Relaxed structures from a DFT study of atomic Cl adsorbed on GaN(0001), with NH2 on three in four of the top Ga atoms and NH3 on the rest

They can include metastable forms and reference structures, such as a clean host or a free molecule. Learned potentials proposed many of the starting structures, and made any amorphous part.

A slab (ClGa48H36N60, net moment 1 μB), relaxed in r2SCAN+rVV10 with the first 57 atoms held:
145
Lattice="11.0056 0 0 -5.5028 9.5311 0 0 0 29" pbc="T T F"
H 1.828 0.011 5
H -0.904 1.588 5
H 1.828 3.165 5
H 7.331 3.188 5
H 4.598 4.766 5
H 7.33 6.342 5
H 1.827 6.365 5
H -0.904 7.942 5
H 1.828 9.52 5
N 7.339 0.003 6.02
N 4.586 1.588 5.954
N 10.085 1.588 6.02
N 1.836 3.18 6.02
N 7.339 3.174 6.02
N -0.917 4.766 5.954
N 4.582 4.766 6.02
N -3.667 6.357 6.02
N 1.836 6.351 6.02
N -0.921 7.942 6.02
N 4.586 7.943 5.954
N -3.667 9.528 6.02
Ga 3.708 0.068 6.603
Ga 0.917 1.588 6.64
Ga 6.341 1.589 6.604
Ga 3.708 3.109 6.603
Ga -1.795 3.245 6.604
Ga 0.839 4.766 6.603
Ga 6.42 4.766 6.64
Ga -1.795 6.286 6.603
Ga 3.708 6.422 6.603
Ga 0.917 7.943 6.64
Ga 6.342 7.943 6.603
Ga 3.708 9.463 6.604
N 3.668 0 8.56
N 9.171 0 8.56
N 0.917 1.589 8.56
N 6.42 1.589 8.56
N -1.834 3.177 8.56
N 3.668 3.177 8.56
N 0.917 4.766 8.56
N 6.42 4.766 8.56
N -1.834 6.354 8.56
N 3.668 6.354 8.56
N -4.586 7.943 8.56
N 0.917 7.943 8.56
Ga 1.834 0 9.198
Ga 7.337 0 9.198
Ga -0.917 1.589 9.198
Ga 4.586 1.589 9.198
Ga 1.834 3.177 9.198
Ga 7.337 3.177 9.198
Ga -0.917 4.766 9.198
Ga 4.586 4.766 9.198
Ga -3.668 6.354 9.198
Ga 1.834 6.354 9.198
Ga -0.917 7.943 9.198
Ga 4.586 7.943 9.198
N 1.835 0.001 11.142
N -0.914 1.587 11.136
N 4.588 1.585 11.144
N 1.831 3.173 11.141
N 7.337 3.183 11.137
N -0.92 4.767 11.146
N 4.592 4.768 11.136
N 1.83 6.359 11.138
N 7.334 6.354 11.143
N -0.915 7.941 11.144
N 4.585 7.944 11.145
N 1.83 9.526 11.138
Ga 9.166 0.005 11.784
Ga 0.913 1.583 11.794
Ga 6.43 1.591 11.78
Ga 3.673 3.181 11.767
Ga 9.171 3.17 11.784
Ga 0.918 4.77 11.776
Ga 6.422 4.767 11.803
Ga -1.84 6.357 11.794
Ga 3.664 6.35 11.781
Ga -4.584 7.944 11.791
Ga 0.916 7.943 11.809
Ga -1.834 9.525 11.791
N 9.164 0.01 13.723
N 0.916 1.583 13.735
N 6.434 1.595 13.718
N 3.677 3.184 13.709
N 9.173 3.163 13.723
N 0.92 4.765 13.724
N 6.421 4.769 13.74
N 3.659 6.347 13.718
N -1.844 6.352 13.744
N 0.915 7.94 13.748
N -4.588 7.953 13.742
N -1.83 9.527 13.743
Ga 4.598 1.594 14.29
Ga 1.833 3.179 14.315
Ga -0.915 4.752 14.306
Ga 4.569 7.943 14.295
Ga 1.841 0.007 14.403
Ga 7.331 -0.001 14.396
Ga -0.911 1.584 14.41
Ga 7.342 3.186 14.394
Ga 4.589 4.772 14.396
Ga 1.835 6.354 14.417
Ga 7.32 6.357 14.408
Ga -0.913 7.93 14.408
N 2.047 3.055 16.231
N 7.203 0.068 16.307
N 1.963 0.169 16.302
N 10.123 1.442 16.313
N 4.742 1.646 16.281
N 7.457 3.31 16.3
N -0.989 4.747 16.282
N 4.618 4.674 16.305
N 1.895 6.425 16.318
N 7.1 6.433 16.302
N -0.865 7.765 16.306
N 4.455 7.945 16.282
H 5.61 1.128 16.535
H 2.039 2.07 16.529
H -1.892 4.298 16.538
H 3.561 7.482 16.546
H 4.798 2.637 16.569
H 2.875 3.493 16.62
H 5.413 5.251 16.593
H -0.95 5.722 16.599
H 0.997 6.806 16.619
H 4.48 8.927 16.6
H 8.053 0.467 16.699
H 3.925 1.219 16.716
H -0.044 1.84 16.731
H 9.389 2.005 16.732
H 7.435 2.394 16.738
H 6.63 3.771 16.668
H 3.826 5.159 16.718
H -3.687 7.344 16.686
H 5.24 7.408 16.658
H -1.759 7.571 16.739
H 1.692 8.652 16.679
H -2.85 9.094 16.727
H 1.105 0.101 16.837
H -0.242 4.252 16.792
H 1.912 5.514 16.775
H -0.415 8.509 16.826
H 7.582 5.734 16.855
Cl 1.031 3.593 18.426
